Relaxed structures from a DFT study of a free-standing (001) film of 6 cation layers cut from polar orthorhombic (Pca21) ZrO2; polar axis c, with 1 H2O taken up on each face and 1 × (H⁺ taken off on the positive face and H⁺ added on the negative face) per 27 Å² cell

They can include metastable forms, forms that only their symmetry keeps from distorting, and reference structures, such as a clean host or a free molecule. Many lattices were held, and may come from another functional. Learned potentials proposed many of the starting structures, and made any amorphous part.

A film (4 H, 26 O and 12 Zr atoms), relaxed in r2SCAN+rVV10:
42
Lattice="5.0622 0 0 0 5.2732 0 0 0 30.6" pbc="T T F"
H 1.439 2.107 7.006
O 2.153 1.436 7.099
O 0.335 3.347 7.728
O 4.439 0.553 8.18
Zr 3.749 2.382 8.371
Zr 1.184 5.137 8.387
O 2.677 3.905 9.365
O 2.216 1.277 9.637
O 4.57 2.08 10.335
O 0.424 4.645 10.329
Zr 3.677 0.192 10.79
Zr 1.353 2.811 10.855
O 2.753 4.028 12.028
O 2.322 1.389 12.12
O 4.668 0.658 12.718
O 0.426 3.293 12.768
Zr 3.727 2.461 13.35
Zr 1.354 5.111 13.35
O 2.336 1.239 14.639
O 2.752 3.88 14.609
O 4.697 1.958 15.225
O 0.395 4.603 15.248
Zr 3.715 0.171 15.885
Zr 1.371 2.804 15.875
O 2.346 1.418 17.181
O 2.741 4.046 17.172
O 4.701 0.709 17.742
O 0.38 3.312 17.744
Zr 3.732 2.476 18.434
Zr 1.333 5.115 18.416
O 2.28 1.241 19.731
O 2.729 3.875 19.712
O 0.249 4.526 20.183
O 4.682 1.913 20.343
Zr 1.367 2.828 20.853
Zr 3.666 0.163 21.041
O 2.484 1.692 22.245
O 2.159 4.299 22.201
H 1.435 4.852 22.573
O 4.797 0.018 22.748
H 2.854 2.246 22.938
H 4.347 0.08 23.594

A film (4 H, 26 O and 12 Zr atoms), relaxed in r2SCAN+rVV10:
42
Lattice="5.0622 0 0 0 5.2732 0 0 0 30.5" pbc="T T F"
H 1.439 2.103 6.999
O 2.153 1.432 7.093
O 0.335 3.344 7.723
O 4.438 0.55 8.174
Zr 3.748 2.379 8.365
Zr 1.183 5.134 8.381
O 2.676 3.902 9.359
O 2.215 1.275 9.63
O 4.568 2.078 10.329
O 0.423 4.644 10.324
Zr 3.675 0.19 10.784
Zr 1.351 2.809 10.848
O 2.751 4.025 12.021
O 2.319 1.387 12.112
O 4.663 0.657 12.715
O 0.423 3.29 12.764
Zr 3.722 2.46 13.343
Zr 1.351 5.11 13.343
O 2.331 1.24 14.628
O 2.748 3.881 14.599
O 4.688 1.961 15.227
O 0.391 4.604 15.244
Zr 3.711 0.171 15.879
Zr 1.367 2.805 15.867
O 2.334 1.409 17.163
O 2.737 4.041 17.153
O 4.69 0.699 17.753
O 0.382 3.315 17.758
Zr 3.719 2.477 18.418
Zr 1.339 5.107 18.415
O 2.312 1.251 19.694
O 2.715 3.89 19.682
O 4.659 1.948 20.339
O 0.291 4.548 20.262
Zr 1.389 2.781 20.848
Zr 3.687 0.178 21.036
O 2.455 4.071 22.18
O 2.111 1.475 22.296
H 1.4 0.866 22.601
O 4.732 0.326 22.788
H 2.638 3.799 23.081
H 4.242 0.747 23.501

A film (4 H, 26 O and 12 Zr atoms), relaxed in r2SCAN+rVV10:
42
Lattice="5.0622 0 0 0 5.2732 0 0 0 30.4" pbc="T T F"
O 2.09 1.414 7
H 0.911 2.618 7.07
O 0.267 3.316 7.382
O 4.44 0.502 8.039
Zr 3.562 2.268 8.119
Zr 1.224 5.2 8.165
O 2.632 3.862 9.104
O 2.206 1.246 9.478
O 4.556 2.068 10.136
O 0.435 4.626 10.14
Zr 3.715 0.179 10.605
Zr 1.315 2.806 10.679
O 2.754 4.021 11.826
O 2.321 1.383 11.937
O 4.672 0.652 12.523
O 0.423 3.29 12.583
Zr 3.717 2.455 13.153
Zr 1.365 5.11 13.156
O 2.337 1.236 14.449
O 2.753 3.878 14.412
O 4.696 1.954 15.03
O 0.397 4.602 15.056
Zr 3.718 0.168 15.693
Zr 1.368 2.802 15.681
O 2.345 1.415 16.988
O 2.74 4.042 16.979
O 4.699 0.705 17.55
O 0.378 3.308 17.55
Zr 3.729 2.473 18.24
Zr 1.332 5.111 18.221
O 2.277 1.237 19.538
O 2.726 3.871 19.519
O 0.246 4.521 19.988
O 4.679 1.909 20.15
Zr 1.364 2.823 20.659
Zr 3.664 0.158 20.847
O 2.156 4.293 22.007
O 2.479 1.686 22.051
H 1.432 4.846 22.379
O 4.792 0.011 22.554
H 2.848 2.238 22.746
H 4.342 0.067 23.4
